Relaxed structures: P63/mmc MgMoN2(10-10) on R-3m CuRhO2(11-20)

2 cells of MgMoN2(10-10) on 2 of CuRhO2(11-20), with [1-210] along [1-10-1]; the film is strained by +2.7% and −3.4% in the plane and +0.0% along its normal. The learned potential PET-MAD placed the film on the substrate, for up to three pairs of terminations. DFT then relaxed up to 6 Å on each side of the interface, with the rest of the substrate held and the rest of the film rigid, and the same atoms of each slab alone.

The interface (30 Cu, 36 Mg, 36 Mo, 72 N, 60 O and 30 Rh atoms), relaxed in r2SCAN+rVV10:
264
Lattice="1.7736 5.6915 0 -8.8679 5.6915 0 0 0 60.48" pbc="T T F"
Rh -1.781 2.848 7.228
Rh -5.328 8.54 7.228
O -0.074 1.784 7.287
O -3.489 3.907 7.275
O -3.621 7.476 7.287
O -7.036 9.599 7.275
Cu -3.551 5.691 7.502
Cu 1.769 5.691 7.502
O -2.677 1.827 8.701
Rh 0.885 2.846 8.677
O -0.875 3.861 8.699
Cu -6.213 5.691 8.69
Cu -0.892 5.691 8.69
O -6.224 7.519 8.701
Rh -2.662 8.538 8.677
O -4.423 9.553 8.699
Rh -1.774 2.844 10.244
Cu -8.859 5.691 10.243
Cu -3.539 5.691 10.243
Rh -5.321 8.536 10.244
O -0.007 1.824 10.251
O -3.539 3.867 10.253
O -3.554 7.516 10.251
O -7.086 9.558 10.253
O -2.658 1.829 11.771
Rh -4.434 2.846 11.773
Rh 0.887 2.846 11.773
O -0.891 3.861 11.77
Cu -6.21 5.691 11.762
Cu -0.889 5.691 11.762
O -6.205 7.521 11.771
O -4.438 9.552 11.77
Cu 0 0 13.31
O 0 1.828 13.31
Rh -1.774 2.846 13.31
O -3.547 3.863 13.31
Cu -3.547 5.691 13.31
O -3.547 7.52 13.31
Rh -5.321 8.537 13.31
O -7.094 9.555 13.31
O -2.66 1.828 14.846
Rh -4.434 2.846 14.846
Rh 0.887 2.846 14.846
O -0.887 3.863 14.846
Cu -6.207 5.691 14.846
Cu -0.887 5.691 14.846
O -6.207 7.52 14.846
O -4.434 9.555 14.846
Cu 0 0 16.382
O 0 1.828 16.382
Rh -1.774 2.846 16.382
O -3.547 3.863 16.382
Cu -3.547 5.691 16.382
O -3.547 7.52 16.382
Rh -5.321 8.537 16.382
O -7.094 9.555 16.382
O -2.66 1.828 17.918
Rh -4.434 2.846 17.918
Rh 0.887 2.846 17.918
O -0.887 3.863 17.918
Cu -6.207 5.691 17.918
Cu -0.887 5.691 17.918
O -6.207 7.52 17.918
O -4.434 9.555 17.918
Cu 0 0 19.454
O 0 1.828 19.454
Rh -1.774 2.846 19.454
O -3.547 3.863 19.454
Cu -3.547 5.691 19.454
O -3.547 7.52 19.454
Rh -5.321 8.537 19.454
O -7.094 9.555 19.454
O -2.66 1.828 20.99
Rh -4.434 2.846 20.99
Rh 0.887 2.846 20.99
O -0.887 3.863 20.99
Cu -6.207 5.691 20.99
Cu -0.887 5.691 20.99
O -6.207 7.52 20.99
O -4.434 9.555 20.99
Cu 0 0 22.526
O 0 1.828 22.526
Rh -1.774 2.846 22.526
O -3.547 3.863 22.526
Cu -3.547 5.691 22.526
O -3.547 7.52 22.526
Rh -5.321 8.537 22.526
O -7.094 9.555 22.526
Rh -4.429 2.848 24.046
Cu -6.227 5.684 24.036
O -6.231 7.506 24.038
O -4.427 9.551 24.036
O -2.642 1.834 24.076
Rh 0.884 2.847 24.074
O -0.889 3.87 24.074
Cu -0.875 5.697 24.083
Cu -3.547 5.688 25.505
O -3.549 7.507 25.54
O 0.014 1.838 25.629
Rh -1.755 2.855 25.618
O -3.537 3.874 25.572
Cu -8.845 5.701 25.613
Rh -5.335 8.518 25.576
O -7.084 9.562 25.6
Cu -6.212 5.739 26.919
O -4.391 9.592 26.939
O -2.681 1.822 27.108
Cu -0.849 5.69 27.118
O -6.212 7.53 27.094
Rh -2.662 8.499 27.085
O -0.879 3.878 27.165
Rh -7.934 8.563 27.199
Cu -3.444 5.499 28.052
O -3.278 7.224 28.411
Cu -0.081 0.077 28.466
O -3.586 3.8 28.625
O -7.151 9.678 28.647
O -0.005 1.857 28.655
Rh -1.721 2.756 28.723
Rh -5.114 9.419 28.801
Mo -4.133 7.473 30.121
Mo -4.936 4.494 30.158
N -5.72 6.346 30.838
N -3.3 5.609 30.865
N -4.907 9.193 30.904
N -4.273 2.756 30.955
Mg -6.703 8.162 31.543
Mg -2.455 3.808 31.622
Mg -7.518 5.332 31.604
Mg -1.605 6.641 31.638
N -1.787 2.048 32.529
N -0.893 4.896 32.55
Mo -4.537 5.982 32.547
N -8.206 7.067 32.527
N -7.318 9.912 32.531
Mo -3.689 8.829 32.601
Mo -0.114 3.137 33.296
Mo 0.77 5.977 33.291
N -3.789 4.191 33.376
N -6.199 4.932 33.37
N -2.904 7.042 33.384
N -5.315 7.761 33.375
Mg -2.993 2.416 34.172
Mg -2.109 5.26 34.178
Mg -6.993 6.705 34.162
Mg -6.113 9.546 34.165
N -1.313 3.491 35.017
Mo -4.997 4.562 35.041
N -8.675 5.625 35.014
N -0.426 6.339 35.016
Mo -4.112 7.402 35.044
N -7.789 8.469 35.016
Mo -0.56 1.712 35.851
N -4.229 2.774 35.874
Mo 0.326 4.559 35.852
N -3.342 5.618 35.875
N -5.763 6.345 35.875
N -4.877 9.192 35.874
Mg -2.556 3.848 36.697
Mg -7.434 5.271 36.697
Mg -1.67 6.694 36.697
Mg -6.547 8.117 36.697
N -1.773 2.07 37.531
N -0.887 4.915 37.531
Mo -4.551 5.982 37.536
N -8.217 7.048 37.534
Mo -3.665 8.828 37.536
N -7.331 9.894 37.534
Mo -0.117 3.137 38.375
N -3.783 4.202 38.377
N -6.207 4.918 38.378
Mo 0.769 5.983 38.375
N -2.896 7.048 38.377
N -5.32 7.764 38.378
Mg -3 2.425 39.214
Mg -2.113 5.271 39.214
Mg -6.99 6.694 39.215
Mg -6.104 9.54 39.215
N -1.33 3.492 40.049
N -0.443 6.338 40.049
Mo -4.995 4.559 40.054
N -8.661 5.625 40.051
Mo -4.108 7.405 40.054
N -7.774 8.471 40.051
Mo -0.561 1.714 40.893
N -4.226 2.78 40.895
Mo 0.326 4.56 40.893
N -3.339 5.625 40.895
N -5.764 6.341 40.896
N -4.877 9.187 40.896
Mg -2.556 3.848 41.732
Mg -7.434 5.271 41.733
Mg -1.67 6.694 41.732
Mg -6.547 8.117 41.733
N -1.773 2.07 42.567
N -0.887 4.915 42.567
Mo -4.551 5.982 42.572
N -8.217 7.048 42.569
Mo -3.665 8.828 42.572
N -7.331 9.894 42.569
Mo -0.117 3.137 43.41
N -3.783 4.202 43.413
N -6.207 4.918 43.414
Mo 0.769 5.983 43.41
N -2.896 7.048 43.413
N -5.32 7.764 43.414
Mg -3 2.425 44.25
Mg -2.113 5.271 44.25
Mg -6.99 6.694 44.251
Mg -6.104 9.54 44.251
N -1.33 3.492 45.085
Mo -4.995 4.559 45.089
N -8.661 5.625 45.087
N -0.443 6.338 45.085
Mo -4.108 7.405 45.089
N -7.774 8.471 45.087
Mo -0.561 1.714 45.928
N -4.226 2.78 45.931
Mo 0.326 4.56 45.928
N -3.339 5.625 45.931
N -5.764 6.341 45.932
N -4.877 9.187 45.932
Mg -2.556 3.848 46.768
Mg -7.434 5.271 46.768
Mg -1.67 6.694 46.768
Mg -6.547 8.117 46.768
N -1.773 2.07 47.603
N -0.887 4.915 47.603
Mo -4.551 5.982 47.607
N -8.217 7.048 47.605
Mo -3.665 8.828 47.607
N -7.331 9.894 47.605
Mo -0.117 3.136 48.43
N -3.8 4.207 48.438
N -6.187 4.915 48.438
Mo 0.769 5.981 48.43
N -2.913 7.053 48.438
N -5.3 7.761 48.438
Mg -3.011 2.435 49.281
Mg -2.124 5.281 49.281
Mg -6.976 6.687 49.281
Mg -6.089 9.533 49.281
N -1.322 3.498 50.095
N -8.666 5.618 50.095
N -0.435 6.344 50.095
N -7.78 8.464 50.095
Mo -4.994 4.56 50.162
Mo -4.107 7.405 50.162
Mo -0.559 1.712 50.912
N -4.221 2.798 50.94
Mo 0.327 4.557 50.912
N -3.334 5.644 50.94
N -5.767 6.319 50.94
N -4.881 9.165 50.94
Mg -2.624 3.883 51.799
Mg -7.363 5.237 51.802
Mg -1.737 6.729 51.799
Mg -6.476 8.083 51.802
N -1.793 2.083 52.632
N -0.906 4.928 52.632
N -8.195 7.03 52.636
N -7.309 9.876 52.636
Mo -0.119 3.13 53.244
Mo 0.768 5.976 53.244

The strained slab of P63/mmc MgMoN2(10-10) alone (36 Mg, 36 Mo and 72 N atoms), relaxed in r2SCAN+rVV10:
144
Lattice="1.7736 5.6915 0 -8.8679 5.6915 0 0 0 38.4" pbc="T T F"
Mo -4.968 4.574 7.609
Mo -4.081 7.42 7.609
N -4.201 2.783 8.304
N -3.314 5.629 8.304
N -5.735 6.365 8.304
N -4.849 9.21 8.304
Mg -2.477 3.832 9.138
Mg -7.46 5.315 9.138
Mg -1.59 6.678 9.138
Mg -6.573 8.161 9.138
N -1.763 2.07 9.996
N -0.876 4.916 9.996
Mo -4.525 5.997 10.004
N -8.174 7.077 9.996
Mo -3.638 8.842 10.004
N -7.287 9.923 9.996
Mo -0.091 3.151 10.761
N -3.776 4.213 10.826
N -6.161 4.934 10.826
Mo 0.796 5.997 10.761
N -2.889 7.059 10.826
N -5.274 7.78 10.826
Mg -2.964 2.433 11.647
Mg -2.078 5.279 11.647
Mg -6.972 6.714 11.647
Mg -6.086 9.56 11.647
N -1.29 3.509 12.476
Mo -4.968 4.574 12.498
N -8.647 5.639 12.477
N -0.403 6.354 12.476
Mo -4.082 7.42 12.498
N -7.76 8.485 12.477
Mo -0.534 1.728 13.315
N -4.203 2.788 13.33
Mo 0.352 4.574 13.315
N -3.316 5.634 13.33
N -5.734 6.36 13.33
N -4.847 9.206 13.33
Mg -2.53 3.862 14.159
Mg -7.407 5.286 14.16
Mg -1.643 6.708 14.159
Mg -6.52 8.132 14.16
N -1.747 2.084 14.994
N -0.86 4.93 14.994
Mo -4.525 5.997 14.998
N -8.191 7.063 14.996
Mo -3.638 8.842 14.998
N -7.304 9.908 14.996
Mo -0.091 3.151 15.837
N -3.756 4.217 15.84
N -6.181 4.933 15.841
Mo 0.796 5.997 15.837
N -2.869 7.062 15.84
N -5.294 7.778 15.841
Mg -2.973 2.439 16.677
Mg -2.086 5.285 16.677
Mg -6.964 6.709 16.677
Mg -6.077 9.554 16.677
N -1.303 3.507 17.512
Mo -4.968 4.574 17.516
N -8.634 5.64 17.514
N -0.417 6.353 17.512
Mo -4.081 7.42 17.516
N -7.747 8.486 17.514
Mo -0.534 1.729 18.355
N -4.199 2.794 18.358
Mo 0.353 4.574 18.355
N -3.313 5.64 18.358
N -5.737 6.356 18.358
N -4.85 9.201 18.358
Mg -2.53 3.862 19.195
Mg -7.407 5.286 19.195
Mg -1.643 6.708 19.195
Mg -6.52 8.132 19.195
N -1.747 2.084 20.029
N -0.86 4.93 20.029
Mo -4.525 5.997 20.034
N -8.191 7.063 20.032
Mo -3.638 8.842 20.034
N -7.304 9.908 20.032
Mo -0.091 3.151 20.873
N -3.756 4.217 20.875
N -6.181 4.933 20.876
Mo 0.796 5.997 20.873
N -2.869 7.062 20.875
N -5.294 7.778 20.876
Mg -2.973 2.439 21.712
Mg -2.086 5.285 21.712
Mg -6.964 6.709 21.713
Mg -6.077 9.554 21.713
N -1.303 3.507 22.547
N -8.634 5.64 22.549
N -0.417 6.353 22.547
N -7.747 8.486 22.549
Mo -4.968 4.574 22.552
Mo -4.081 7.42 22.552
Mo -0.534 1.729 23.391
N -4.199 2.794 23.393
Mo 0.353 4.574 23.391
N -3.313 5.64 23.393
N -5.737 6.356 23.394
N -4.85 9.201 23.394
Mg -2.53 3.862 24.23
Mg -7.407 5.286 24.231
Mg -1.643 6.708 24.23
Mg -6.52 8.132 24.231
N -1.747 2.084 25.065
N -0.86 4.93 25.065
Mo -4.525 5.997 25.07
N -8.191 7.063 25.067
Mo -3.638 8.842 25.07
N -7.304 9.908 25.067
Mo -0.091 3.15 25.892
N -3.773 4.222 25.901
N -6.161 4.93 25.901
Mo 0.796 5.996 25.892
N -2.886 7.067 25.901
N -5.274 7.776 25.901
Mg -2.984 2.45 26.743
Mg -2.098 5.295 26.743
Mg -6.95 6.701 26.744
Mg -6.063 9.547 26.744
N -1.295 3.512 27.557
Mo -4.967 4.574 27.625
N -8.64 5.633 27.558
N -0.409 6.358 27.557
Mo -4.08 7.42 27.625
N -7.753 8.478 27.558
Mo -0.533 1.726 28.374
N -4.194 2.812 28.403
Mo 0.354 4.572 28.374
N -3.307 5.658 28.403
N -5.741 6.334 28.403
N -4.854 9.18 28.403
Mg -2.598 3.898 29.261
Mg -7.336 5.251 29.265
Mg -1.711 6.744 29.261
Mg -6.449 8.097 29.265
N -1.766 2.097 30.094
N -0.879 4.943 30.094
N -8.169 7.045 30.099
N -7.282 9.89 30.099
Mo -0.092 3.145 30.707
Mo 0.795 5.991 30.707
